Relaxed structures: monolayer antimonene on HfN(100)

The learned potential PET-MAD placed the sheet on the contact. DFT then relaxed the sheet and the contact's outer planes.

The sheet on a slab of the contact (Hf68N68Sb24), relaxed in r2SCAN+rVV10:
160
Lattice="0 7.0505 0 -24.4238 0 0 0 0 25.7819" pbc="T T F"
N 0 0 7.046
N -7.184 0.415 7.046
N -14.367 0.83 7.046
N -21.55 1.244 7.046
N -4.31 1.659 7.046
N -11.493 2.074 7.046
N -18.677 2.488 7.046
N -1.437 2.903 7.046
N -8.62 3.318 7.046
N -15.804 3.733 7.046
N -22.987 4.147 7.046
N -5.747 4.562 7.046
N -12.93 4.977 7.046
N -20.114 5.392 7.046
N -2.873 5.806 7.046
N -10.057 6.221 7.046
N -17.24 6.636 7.046
Hf -12.212 0 7.218
Hf -19.395 0.415 7.218
Hf -2.155 0.83 7.218
Hf -9.339 1.244 7.218
Hf -16.522 1.659 7.218
Hf -23.705 2.074 7.218
Hf -6.465 2.488 7.218
Hf -13.649 2.903 7.218
Hf -20.832 3.318 7.218
Hf -3.592 3.733 7.218
Hf -10.775 4.147 7.218
Hf -17.959 4.562 7.218
Hf -0.718 4.977 7.218
Hf -7.902 5.392 7.218
Hf -15.085 5.806 7.218
Hf -22.269 6.221 7.218
Hf -5.028 6.636 7.218
N -12.212 0 9.322
N -19.395 0.415 9.322
N -2.155 0.83 9.322
N -9.339 1.244 9.322
N -16.522 1.659 9.322
N -23.705 2.074 9.322
N -6.465 2.488 9.322
N -13.649 2.903 9.322
N -20.832 3.318 9.322
N -3.592 3.733 9.322
N -10.775 4.147 9.322
N -17.959 4.562 9.322
N -0.718 4.977 9.322
N -7.902 5.392 9.322
N -15.085 5.806 9.322
N -22.269 6.221 9.322
N -5.028 6.636 9.322
Hf 0 0 9.406
Hf -7.184 0.415 9.406
Hf -14.367 0.83 9.406
Hf -21.55 1.244 9.406
Hf -4.31 1.659 9.406
Hf -11.493 2.074 9.406
Hf -18.677 2.488 9.406
Hf -1.437 2.903 9.406
Hf -8.62 3.318 9.406
Hf -15.804 3.733 9.406
Hf -22.987 4.147 9.406
Hf -5.747 4.562 9.406
Hf -12.93 4.977 9.406
Hf -20.114 5.392 9.406
Hf -2.873 5.806 9.406
Hf -10.057 6.221 9.406
Hf -17.24 6.636 9.406
Hf -12.212 0 11.583
Hf -19.395 0.415 11.583
Hf -2.155 0.83 11.583
Hf -9.339 1.244 11.583
Hf -16.522 1.659 11.583
Hf -23.705 2.074 11.583
Hf -6.465 2.488 11.583
Hf -13.649 2.903 11.583
Hf -20.832 3.318 11.583
Hf -3.592 3.733 11.583
Hf -10.775 4.147 11.583
Hf -17.959 4.562 11.583
Hf -0.718 4.977 11.583
Hf -7.902 5.392 11.583
Hf -15.085 5.806 11.583
Hf -22.269 6.221 11.583
Hf -5.028 6.636 11.583
N 0 0 11.72
N -7.184 0.415 11.72
N -14.367 0.83 11.72
N -21.55 1.244 11.72
N -4.31 1.659 11.72
N -11.493 2.074 11.72
N -18.677 2.488 11.72
N -1.437 2.903 11.72
N -8.62 3.318 11.72
N -15.804 3.733 11.72
N -22.987 4.147 11.72
N -5.747 4.562 11.72
N -12.93 4.977 11.72
N -20.114 5.392 11.72
N -2.873 5.806 11.72
N -10.057 6.221 11.72
N -17.24 6.636 11.72
N -19.427 0.397 13.767
N -2.135 0.841 13.823
N -9.327 1.255 13.831
N -16.492 1.663 13.774
N -23.708 2.069 13.827
N -6.457 2.484 13.847
N -13.652 2.891 13.843
N -20.801 3.293 13.794
N -3.582 3.747 13.848
N -10.787 4.151 13.839
N -17.962 4.566 13.776
N -0.716 4.99 13.825
N -7.886 5.401 13.839
N -22.276 6.218 13.812
N -5.029 6.63 13.838
N -12.226 7.034 13.821
Hf -0.033 0.006 13.914
Hf -7.198 0.424 13.912
Hf -14.386 0.835 13.906
Hf -4.284 1.655 13.916
Hf -11.483 2.058 13.914
Hf -1.459 2.922 13.923
Hf -8.65 3.339 13.916
Hf -15.815 3.741 13.927
Hf -23.017 4.152 13.917
Hf -5.748 4.548 13.907
Hf -12.933 4.962 13.91
N -15.093 5.81 13.861
Hf -2.877 5.813 13.871
Hf -10.056 6.223 13.898
Hf -21.552 1.233 13.975
Hf -18.666 2.487 13.955
Hf -20.123 5.375 14.005
Hf -17.251 6.651 13.952
Sb -18.387 1.049 16.531
Sb -22.047 3.797 16.674
Sb -3.476 0.469 16.791
Sb -11.111 0.781 16.753
Sb -16.773 4.274 16.775
Sb -24.117 0.122 16.865
Sb -7.333 0.524 16.903
Sb -14.927 0.885 16.944
Sb -5.402 4.002 16.898
Sb -9.207 4.124 16.862
Sb -13.095 4.388 16.918
Sb -19.535 5.323 16.945
Sb -21.349 1.042 17.02
Sb -1.402 3.71 16.965
Sb -5.35 1.696 18.544
Sb -23.839 4.932 18.546
Sb -3.38 5.018 18.52
Sb -1.541 1.399 18.583
Sb -9.252 1.816 18.553
Sb -16.85 2.136 18.59
Sb -12.927 2.065 18.573
Sb -7.305 5.313 18.561
Sb -11.098 5.433 18.566
Sb -14.995 5.657 18.585

The sheet on a slab of the contact (Hf85N85Sb24), relaxed in r2SCAN+rVV10:
194
Lattice="0 7.0505 0 -24.4238 0 0 0 0 28.062" pbc="T T F"
N -12.212 0 7.053
N -19.395 0.415 7.053
N -2.155 0.83 7.053
N -9.339 1.244 7.053
N -16.522 1.659 7.053
N -23.705 2.074 7.053
N -6.465 2.488 7.053
N -13.649 2.903 7.053
N -20.832 3.318 7.053
N -3.592 3.733 7.053
N -10.775 4.147 7.053
N -17.959 4.562 7.053
N -0.718 4.977 7.053
N -7.902 5.392 7.053
N -15.085 5.806 7.053
N -22.269 6.221 7.053
N -5.028 6.636 7.053
Hf 0 0 7.247
Hf -7.184 0.415 7.247
Hf -14.367 0.83 7.247
Hf -21.55 1.244 7.247
Hf -4.31 1.659 7.247
Hf -11.493 2.074 7.247
Hf -18.677 2.488 7.247
Hf -1.437 2.903 7.247
Hf -8.62 3.318 7.247
Hf -15.804 3.733 7.247
Hf -22.987 4.147 7.247
Hf -5.747 4.562 7.247
Hf -12.93 4.977 7.247
Hf -20.114 5.392 7.247
Hf -2.873 5.806 7.247
Hf -10.057 6.221 7.247
Hf -17.24 6.636 7.247
Hf -12.212 0 9.401
N 0 0 9.392
Hf -19.395 0.415 9.401
N -7.184 0.415 9.392
N -14.367 0.83 9.392
Hf -2.155 0.83 9.401
N -21.55 1.244 9.392
Hf -9.339 1.244 9.401
Hf -16.522 1.659 9.401
N -4.31 1.659 9.392
Hf -23.705 2.074 9.401
N -11.493 2.074 9.392
N -18.677 2.488 9.392
Hf -6.465 2.488 9.401
Hf -13.649 2.903 9.401
N -1.437 2.903 9.392
Hf -20.832 3.318 9.401
N -8.62 3.318 9.392
N -15.804 3.733 9.392
Hf -3.592 3.733 9.401
N -22.987 4.147 9.392
Hf -10.775 4.147 9.401
Hf -17.959 4.562 9.401
N -5.747 4.562 9.392
N -12.93 4.977 9.392
Hf -0.718 4.977 9.401
N -20.114 5.392 9.392
Hf -7.902 5.392 9.401
Hf -15.085 5.806 9.401
N -2.873 5.806 9.392
Hf -22.269 6.221 9.401
N -10.057 6.221 9.392
N -17.24 6.636 9.392
Hf -5.028 6.636 9.401
Hf 0 0 11.636
Hf -7.184 0.415 11.636
Hf -14.367 0.83 11.636
Hf -21.55 1.244 11.636
Hf -4.31 1.659 11.636
Hf -11.493 2.074 11.636
Hf -18.677 2.488 11.636
Hf -1.437 2.903 11.636
Hf -8.62 3.318 11.636
Hf -15.804 3.733 11.636
Hf -22.987 4.147 11.636
Hf -5.747 4.562 11.636
Hf -12.93 4.977 11.636
Hf -20.114 5.392 11.636
Hf -2.873 5.806 11.636
Hf -10.057 6.221 11.636
Hf -17.24 6.636 11.636
N -12.212 0 11.659
N -19.395 0.415 11.659
N -2.155 0.83 11.659
N -9.339 1.244 11.659
N -16.522 1.659 11.659
N -23.705 2.074 11.659
N -6.465 2.488 11.659
N -13.649 2.903 11.659
N -20.832 3.318 11.659
N -3.592 3.733 11.659
N -10.775 4.147 11.659
N -17.959 4.562 11.659
N -0.718 4.977 11.659
N -7.902 5.392 11.659
N -15.085 5.806 11.659
N -22.269 6.221 11.659
N -5.028 6.636 11.659
Hf -12.212 0 13.913
N 0 0 13.934
Hf -19.395 0.415 13.913
N -7.184 0.415 13.934
N -14.367 0.83 13.934
Hf -2.155 0.83 13.913
N -21.55 1.244 13.934
Hf -9.339 1.244 13.913
Hf -16.522 1.659 13.913
N -4.31 1.659 13.934
Hf -23.705 2.074 13.913
N -11.493 2.074 13.934
N -18.677 2.488 13.934
Hf -6.465 2.488 13.913
Hf -13.649 2.903 13.913
N -1.437 2.903 13.934
Hf -20.832 3.318 13.913
N -8.62 3.318 13.934
N -15.804 3.733 13.934
Hf -3.592 3.733 13.913
N -22.987 4.147 13.934
Hf -10.775 4.147 13.913
Hf -17.959 4.562 13.913
N -5.747 4.562 13.934
N -12.93 4.977 13.934
Hf -0.718 4.977 13.913
N -20.114 5.392 13.934
Hf -7.902 5.392 13.913
Hf -15.085 5.806 13.913
N -2.873 5.806 13.934
Hf -22.269 6.221 13.913
N -10.057 6.221 13.934
N -17.24 6.636 13.934
Hf -5.028 6.636 13.913
Hf -7.186 0.425 16.124
Hf -14.369 0.836 16.121
N -2.148 0.826 16.134
N -23.742 2.057 16.084
N -20.809 3.331 16.092
Hf -8.59 3.302 16.132
N -3.587 3.727 16.147
N -0.682 4.953 16.114
N -22.281 6.231 16.105
N -12.198 0.004 16.163
N -19.403 0.419 16.176
N -9.338 1.243 16.169
Hf -21.555 1.266 16.194
N -16.538 1.645 16.152
Hf -4.339 1.664 16.176
Hf -11.503 2.079 16.168
Hf -18.695 2.495 16.164
N -6.451 2.502 16.152
N -13.636 2.909 16.167
Hf -1.44 2.885 16.239
Hf -15.782 3.708 16.16
Hf -22.977 4.139 16.21
N -10.769 4.141 16.169
N -17.965 4.548 16.159
Hf -5.76 4.59 16.172
Hf -12.959 5.001 16.167
Hf -20.139 5.411 16.191
N -7.889 5.396 16.186
N -15.104 5.812 16.171
Hf -2.887 5.807 16.175
Hf -10.04 6.199 16.167
Hf -17.246 6.617 16.169
N -5.02 6.644 16.155
Hf -24.415 7.035 16.265
Sb -22.696 2.689 18.799
Sb -1.964 5.435 18.956
Sb -15.453 2.504 19.095
Sb -21.164 5.944 19.058
Sb -3.985 1.725 19.154
Sb -7.697 1.977 19.191
Sb -11.649 2.119 19.199
Sb -19.305 2.59 19.233
Sb -9.726 5.632 19.183
Sb -13.499 5.712 19.167
Sb -17.5 6.101 19.194
Sb -23.93 7.019 19.247
Sb -1.265 2.695 19.305
Sb -5.701 5.286 19.27
Sb -15.405 0.064 20.74
Sb -9.654 3.279 20.797
Sb -17.276 3.792 20.841
Sb -7.689 6.631 20.803
Sb -19.392 0.302 20.851
Sb -5.756 3.012 20.936
Sb -13.519 3.454 20.862
Sb -21.212 3.821 20.892
Sb -3.738 6.532 20.854
Sb -11.586 6.916 20.864
